Relaxed structures: Cmcm V2B3(010) on P42/nmc HfO2(100)

6 cells of V2B3(010) on 3 of HfO2(100), with [100] along [011]; the film is strained by +3.9% and −1.4% in the plane and −0.4% along its normal. The learned potential PET-MAD placed the film on the substrate, for up to three pairs of terminations. DFT then relaxed up to 6 Å on each side of the interface, with the rest of the substrate held and the rest of the film rigid, and the same atoms of each slab alone.

The interface (72 B, 33 Hf, 66 O and 48 V atoms), relaxed in r2SCAN+rVV10:
219
Lattice="3.5642 5.1523 0 -7.1284 5.1523 0 0 0 50.4" pbc="T T F"
O -1.783 3.343 7.022
O 1.781 3.343 7.022
O -5.347 6.063 6.957
O -1.782 6.063 6.957
O 1.782 6.063 6.957
O -1.783 8.495 7.022
Hf -0.001 2.046 7.297
Hf -3.565 7.199 7.297
Hf -0.001 7.199 7.297
Hf -5.346 4.676 8.561
Hf -1.782 4.676 8.561
Hf 1.782 4.676 8.561
O 0.001 0.693 8.809
O -3.563 5.846 8.809
O 0.001 5.846 8.809
O -3.565 3.313 8.855
O -0.001 3.313 8.855
O -3.565 8.465 8.855
O -5.348 4.135 10.622
O -1.784 4.135 10.622
O 1.78 4.135 10.622
O -1.782 1.568 10.778
Hf 0.002 2.522 10.788
O -5.346 6.72 10.778
O -1.782 6.72 10.778
Hf -3.562 7.675 10.788
Hf 0.002 7.675 10.788
O 0 1.038 12.461
O -3.564 3.615 12.461
O 0 3.614 12.461
Hf -5.346 5.152 12.461
Hf -1.782 5.152 12.461
Hf 1.782 5.152 12.461
O -3.564 6.191 12.461
O 0 6.191 12.461
O -3.564 8.767 12.461
O -1.782 1.538 14.243
Hf -3.564 2.576 14.243
Hf 0 2.576 14.243
O -5.346 4.114 14.243
O -1.782 4.114 14.243
O 1.782 4.114 14.243
O -5.346 6.69 14.243
O -1.782 6.69 14.243
Hf -3.564 7.728 14.243
O 0 1.038 16.025
O -3.564 3.615 16.025
O 0 3.614 16.025
Hf -5.346 5.152 16.025
Hf -1.782 5.152 16.025
Hf 1.782 5.152 16.025
O -3.564 6.191 16.025
O 0 6.191 16.025
O -3.564 8.767 16.025
O -1.782 1.538 17.808
Hf -3.564 2.576 17.808
Hf 0 2.576 17.808
O -5.346 4.114 17.808
O -1.782 4.114 17.808
O 1.782 4.114 17.808
O -5.346 6.69 17.808
O -1.782 6.69 17.808
Hf -3.564 7.728 17.808
O 0 1.038 19.59
O -3.564 3.615 19.59
O 0 3.614 19.59
Hf -5.346 5.152 19.59
Hf -1.782 5.152 19.59
Hf 1.782 5.152 19.59
O -3.564 6.191 19.59
O 0 6.191 19.59
O -3.564 8.767 19.59
O -5.368 6.767 21.232
O -1.832 1.546 21.342
O -1.795 4.11 21.34
Hf -3.606 7.719 21.349
Hf -0.031 2.514 21.398
Hf -3.589 2.639 21.404
O -5.273 4.144 21.404
O -1.827 6.641 21.419
O 1.893 4.126 21.474
O -0.064 0.839 22.925
Hf -1.859 5.2 23.024
O -0.05 6.314 23.04
O -0.034 3.714 23.132
O -3.753 6.079 23.071
O -3.349 3.604 23.208
Hf 1.671 5.199 23.162
Hf -5.487 4.95 23.349
O -3.149 8.474 23.259
Hf -3.919 7.309 24.802
O 2.286 3.961 24.945
Hf -0.101 7.49 24.93
O -5.835 6.528 24.961
O -2.026 6.611 24.995
O -1.666 2.632 25.099
Hf 0.259 3.249 25.195
O -4.544 4.28 25.2
O 0.247 5.363 25.208
V -4.086 4.507 26.997
V -6.333 6.245 27.032
V -1.655 2.793 27.088
V 2.521 3.736 27.084
V 0.145 5.362 27.109
V -2.23 7.021 27.059
B 0.436 3.229 27.605
B -4.303 6.676 27.623
B -0.168 7.515 27.555
B -1.958 4.91 27.698
B 2.243 5.846 27.696
B -2.542 9.223 27.686
B 1.638 2.387 28.56
B -0.748 4.065 28.607
B 3.423 4.967 28.595
B -3.142 5.801 28.582
B 1.015 6.68 28.589
B -1.349 8.354 28.556
V -0.443 1.951 29.486
V -2.851 3.646 29.484
V 1.329 4.514 29.489
V -5.205 5.381 29.473
V -1.053 6.245 29.486
V -3.421 7.954 29.474
B 1.626 2.371 30.304
B -0.751 4.084 30.323
B 3.41 4.952 30.322
B -3.135 5.803 30.313
B 1.026 6.671 30.317
B -1.348 8.378 30.305
B 0.442 3.229 31.183
B -1.943 4.946 31.177
B 2.218 5.811 31.179
B -4.319 6.665 31.179
B -0.162 7.525 31.184
B -2.532 9.239 31.177
V 0.732 1.083 32.027
V -1.644 2.801 32.027
V 2.514 3.659 32.027
V -4.021 4.518 32.027
V 0.138 5.377 32.027
V -2.238 7.094 32.027
B 0.434 3.23 32.893
B -1.942 4.948 32.893
B 2.216 5.806 32.893
B -4.318 6.665 32.893
B -0.16 7.524 32.893
B -2.536 9.241 32.893
B 1.623 2.372 33.839
B -0.753 4.089 33.839
B 3.405 4.948 33.839
B -3.13 5.807 33.839
B 1.029 6.665 33.839
B -1.347 8.383 33.839
V -0.457 1.942 34.473
V -2.833 3.66 34.473
V 1.326 4.519 34.473
V -5.209 5.377 34.473
V -1.051 6.236 34.473
V -3.427 7.954 34.473
V 1.622 2.371 36.135
V -0.754 4.088 36.135
V 3.404 4.947 36.135
V -3.13 5.806 36.135
V 1.028 6.665 36.135
V -1.348 8.382 36.135
B -0.457 1.941 36.769
B -2.833 3.658 36.769
B 1.325 4.517 36.769
B -5.209 5.376 36.769
B -1.051 6.234 36.769
B -3.427 7.952 36.769
B 0.732 1.083 37.715
B -1.644 2.801 37.715
B 2.514 3.66 37.715
B -4.02 4.518 37.715
B 0.138 5.377 37.715
B -2.238 7.094 37.715
V 0.435 3.23 38.581
V -1.941 4.947 38.581
V 2.217 5.806 38.581
V -4.317 6.665 38.581
V -0.159 7.524 38.581
V -2.535 9.241 38.581
B 0.731 1.084 39.435
B -1.645 2.801 39.435
B 2.513 3.66 39.435
B -4.021 4.519 39.435
B 0.137 5.377 39.435
B -2.239 7.095 39.435
B -0.457 1.942 40.294
B -2.833 3.659 40.294
B 1.325 4.518 40.294
B -5.209 5.377 40.294
B -1.051 6.235 40.294
B -3.427 7.953 40.294
V 1.623 2.371 41.114
V -0.753 4.089 41.114
V 3.405 4.948 41.114
V -3.13 5.806 41.114
V 1.029 6.665 41.114
V -1.348 8.382 41.114
B -0.456 1.942 42.018
B -2.832 3.659 42.018
B 1.326 4.518 42.018
B -5.208 5.377 42.018
B -1.05 6.235 42.018
B -3.426 7.953 42.018
B 0.732 1.08 42.991
B -1.644 2.797 42.991
B 2.514 3.656 42.991
B -4.021 4.515 42.991
B 0.138 5.373 42.991
B -2.239 7.091 42.991
V 0.434 3.229 43.47
V -1.942 4.946 43.47
V 2.217 5.805 43.47
V -4.318 6.664 43.47
V -0.16 7.522 43.47
V -2.536 9.24 43.47

The strained slab of Cmcm V2B3(010) alone (72 B and 48 V atoms), relaxed in r2SCAN+rVV10:
120
Lattice="3.5642 5.1523 0 -7.1284 5.1523 0 0 0 30.24" pbc="T T F"
V 0.711 1.113 6.919
V -1.665 2.831 6.919
V 2.493 3.69 6.919
V -4.041 4.548 6.919
V 0.117 5.407 6.919
V -2.259 7.124 6.919
B 0.414 3.26 7.439
B -1.962 4.978 7.439
B 2.196 5.836 7.439
B -4.338 6.695 7.439
B -0.18 7.554 7.439
B -2.556 9.271 7.439
B 1.602 2.401 8.383
B -0.774 4.119 8.383
B 3.384 4.978 8.383
B -3.15 5.836 8.383
B 1.008 6.695 8.383
B -1.368 8.413 8.383
V -0.477 1.972 9.296
V -2.853 3.69 9.296
V 1.305 4.548 9.296
V -5.229 5.407 9.296
V -1.071 6.266 9.296
V -3.447 7.983 9.296
B 1.602 2.401 10.126
B -0.774 4.119 10.126
B 3.384 4.978 10.126
B -3.15 5.836 10.126
B 1.008 6.695 10.126
B -1.368 8.413 10.126
B 0.414 3.26 10.991
B -1.962 4.978 10.991
B 2.196 5.836 10.991
B -4.338 6.695 10.991
B -0.18 7.554 10.991
B -2.556 9.271 10.991
V 0.711 1.113 11.84
V -1.665 2.831 11.84
V 2.493 3.689 11.84
V -4.041 4.548 11.84
V 0.117 5.407 11.84
V -2.259 7.124 11.84
B 0.414 3.26 12.706
B -1.962 4.978 12.706
B 2.196 5.837 12.706
B -4.338 6.695 12.706
B -0.18 7.554 12.706
B -2.556 9.271 12.706
B 1.602 2.402 13.652
B -0.774 4.12 13.652
B 3.384 4.978 13.652
B -3.15 5.837 13.652
B 1.008 6.696 13.652
B -1.368 8.413 13.652
V -0.477 1.973 14.286
V -2.853 3.69 14.286
V 1.305 4.549 14.286
V -5.229 5.408 14.286
V -1.071 6.266 14.286
V -3.447 7.984 14.286
V 1.601 2.401 15.948
V -0.775 4.119 15.948
V 3.384 4.977 15.948
V -3.151 5.836 15.948
V 1.007 6.695 15.948
V -1.369 8.412 15.948
B -0.477 1.971 16.583
B -2.853 3.689 16.583
B 1.305 4.547 16.583
B -5.229 5.406 16.583
B -1.071 6.265 16.583
B -3.447 7.982 16.583
B 0.712 1.114 17.528
B -1.664 2.831 17.528
B 2.494 3.69 17.528
B -4.04 4.549 17.528
B 0.118 5.407 17.528
B -2.258 7.125 17.528
V 0.414 3.26 18.394
V -1.962 4.978 18.394
V 2.196 5.836 18.394
V -4.338 6.695 18.394
V -0.18 7.554 18.394
V -2.556 9.271 18.394
B 0.711 1.114 19.248
B -1.665 2.831 19.248
B 2.493 3.69 19.248
B -4.042 4.549 19.248
B 0.117 5.407 19.248
B -2.259 7.125 19.248
B -0.477 1.972 20.107
B -2.853 3.689 20.107
B 1.305 4.548 20.107
B -5.23 5.407 20.107
B -1.071 6.265 20.107
B -3.447 7.983 20.107
V 1.602 2.402 20.927
V -0.774 4.119 20.927
V 3.384 4.978 20.927
V -3.15 5.837 20.927
V 1.008 6.695 20.927
V -1.368 8.413 20.927
B -0.477 1.972 21.831
B -2.853 3.689 21.831
B 1.306 4.548 21.831
B -5.229 5.407 21.831
B -1.071 6.266 21.831
B -3.447 7.983 21.831
B 0.711 1.11 22.804
B -1.665 2.827 22.804
B 2.493 3.686 22.804
B -4.041 4.545 22.804
B 0.117 5.403 22.804
B -2.259 7.121 22.804
V 0.414 3.259 23.283
V -1.962 4.977 23.283
V 2.196 5.835 23.283
V -4.338 6.694 23.283
V -0.18 7.553 23.283
V -2.556 9.27 23.283
